Relaxed structures from a DFT study of these cases:
- Al in place of one Cu atom in the top plane of the Cu(111) surface
- Al in place of one Cu atom 2.1 Å below the Cu(111) surface
- Al in place of one Cu atom 4.1 Å below the Cu(111) surface

They can include metastable forms, forms that only their symmetry keeps from distorting, and reference structures, such as a clean host or a free molecule. Many lattices were held, and may come from another functional. Learned potentials proposed many of the starting structures, and made any amorphous part.

A slab (1 Al and 53 Cu atoms), relaxed in rev-vdW-DF2 with the first 18 atoms held:
54
Lattice="7.6515 0 0 -3.8258 6.6264 0 0 0 23.9" pbc="T T F"
Cu 0 0 5.5
Cu 2.55 0 5.5
Cu 5.101 0 5.5
Cu -1.275 2.209 5.5
Cu 1.275 2.209 5.5
Cu 3.826 2.209 5.5
Cu -2.55 4.418 5.5
Cu 0 4.418 5.5
Cu 2.55 4.418 5.5
Cu 0 1.472 7.583
Cu 2.551 1.472 7.583
Cu 5.101 1.472 7.583
Cu -1.275 3.681 7.583
Cu 1.275 3.681 7.583
Cu 3.826 3.681 7.583
Cu -2.551 5.89 7.583
Cu 0 5.89 7.583
Cu 2.55 5.89 7.583
Cu 1.276 0.737 9.666
Cu 3.825 0.739 9.67
Cu 6.378 0.739 9.67
Cu 0 2.944 9.67
Cu 2.552 2.943 9.67
Cu 5.101 2.945 9.67
Cu -1.277 5.154 9.67
Cu 1.275 5.154 9.67
Cu 3.829 5.154 9.67
Cu 0.003 0.002 11.749
Cu 2.551 0.002 11.749
Cu 5.101 0.003 11.744
Cu 1.277 2.208 11.749
Cu -0.001 4.417 11.745
Cu 2.553 4.417 11.744
Cu -1.274 2.21 11.751
Cu 3.827 2.21 11.751
Cu -2.549 4.418 11.751
Cu 0.001 1.476 13.842
Cu 2.555 1.475 13.842
Cu 5.103 1.476 13.838
Cu -1.274 3.682 13.838
Cu 1.278 3.689 13.833
Cu 3.829 3.682 13.838
Cu -2.547 5.89 13.842
Cu 0.008 5.889 13.833
Cu 2.548 5.889 13.833
Cu 1.279 0.739 15.901
Cu 3.828 0.739 15.922
Cu 6.38 0.741 15.921
Cu 0.003 2.947 15.922
Cu 2.554 2.946 15.922
Cu 5.105 2.947 15.908
Cu -1.271 5.156 15.921
Cu 3.831 5.155 15.921
Al 1.281 5.157 16.064

A slab (1 Al and 53 Cu atoms), relaxed in rev-vdW-DF2 with the first 18 atoms held:
54
Lattice="7.6515 0 0 -3.8258 6.6264 0 0 0 23.9" pbc="T T F"
Cu 0 0 5.5
Cu 2.55 0 5.5
Cu 5.101 0 5.5
Cu -1.275 2.209 5.5
Cu 1.275 2.209 5.5
Cu 3.826 2.209 5.5
Cu -2.55 4.418 5.5
Cu 0 4.418 5.5
Cu 2.55 4.418 5.5
Cu 0 1.472 7.583
Cu 2.551 1.472 7.583
Cu 5.101 1.472 7.583
Cu -1.275 3.681 7.583
Cu 1.275 3.681 7.583
Cu 3.826 3.681 7.583
Cu -2.551 5.89 7.583
Cu 0 5.89 7.583
Cu 2.55 5.89 7.583
Cu 1.275 0.736 9.665
Cu 3.825 0.737 9.667
Cu 6.375 0.736 9.665
Cu -0.001 2.945 9.664
Cu 2.55 2.945 9.669
Cu 5.1 2.945 9.669
Cu -1.277 5.152 9.667
Cu 1.276 5.153 9.667
Cu 3.825 5.153 9.669
Cu -0.001 0 11.742
Cu 2.546 0.001 11.745
Cu 5.103 0.001 11.746
Cu -1.275 2.208 11.742
Cu 1.274 2.208 11.742
Cu 3.825 2.212 11.749
Cu -0.001 4.412 11.746
Cu 2.553 4.414 11.749
Cu 5.097 4.414 11.749
Cu -0.001 1.472 13.837
Cu 2.546 1.48 13.841
Cu 5.104 1.48 13.841
Cu -1.281 3.672 13.841
Cu 1.279 3.672 13.841
Cu 3.825 3.679 13.846
Cu -2.56 5.889 13.841
Cu 2.558 5.889 13.841
Al -0.002 5.889 13.855
Cu 1.274 0.737 15.907
Cu 3.825 0.739 15.935
Cu 6.377 0.737 15.907
Cu 0 2.944 15.908
Cu 2.552 2.946 15.912
Cu 5.098 2.946 15.912
Cu -1.278 5.152 15.935
Cu 1.277 5.152 15.935
Cu 3.825 5.15 15.911

A slab (1 Al and 53 Cu atoms), relaxed in rev-vdW-DF2 with the first 18 atoms held:
54
Lattice="7.6515 0 0 -3.8258 6.6264 0 0 0 23.9" pbc="T T F"
Cu 0 0 5.5
Cu 2.55 0 5.5
Cu 5.101 0 5.5
Cu -1.275 2.209 5.5
Cu 1.275 2.209 5.5
Cu 3.826 2.209 5.5
Cu -2.55 4.418 5.5
Cu 0 4.418 5.5
Cu 2.55 4.418 5.5
Cu 0 1.472 7.583
Cu 2.551 1.472 7.583
Cu 5.101 1.472 7.583
Cu -1.275 3.681 7.583
Cu 1.275 3.681 7.583
Cu 3.826 3.681 7.583
Cu -2.551 5.89 7.583
Cu 0 5.89 7.583
Cu 2.55 5.89 7.583
Cu 1.275 0.736 9.668
Cu 3.825 0.741 9.671
Cu 6.375 0.736 9.668
Cu 0 2.94 9.665
Cu 2.554 2.942 9.671
Cu 5.096 2.942 9.671
Cu -1.279 5.155 9.665
Cu 1.279 5.155 9.665
Cu 3.825 5.153 9.669
Cu 2.546 0.007 11.758
Cu 5.104 0.007 11.758
Cu 1.279 2.2 11.758
Cu 3.825 2.207 11.764
Cu 6.371 2.2 11.758
Al -0.001 4.416 11.765
Cu 2.558 4.415 11.758
Cu 5.092 4.415 11.758
Cu 3.825 6.625 11.751
Cu -0.001 1.467 13.85
Cu 2.551 1.471 13.856
Cu 5.099 1.472 13.856
Cu -1.282 3.675 13.86
Cu 1.281 3.675 13.86
Cu 3.825 3.677 13.856
Cu -2.554 5.89 13.85
Cu -0.001 5.895 13.86
Cu 2.552 5.89 13.85
Cu 1.276 0.735 15.908
Cu 3.825 0.733 15.918
Cu 6.374 0.735 15.908
Cu -0.001 2.941 15.916
Cu 2.549 2.943 15.918
Cu 5.101 2.944 15.918
Cu -1.277 5.153 15.916
Cu 1.276 5.153 15.916
Cu 3.825 5.151 15.908
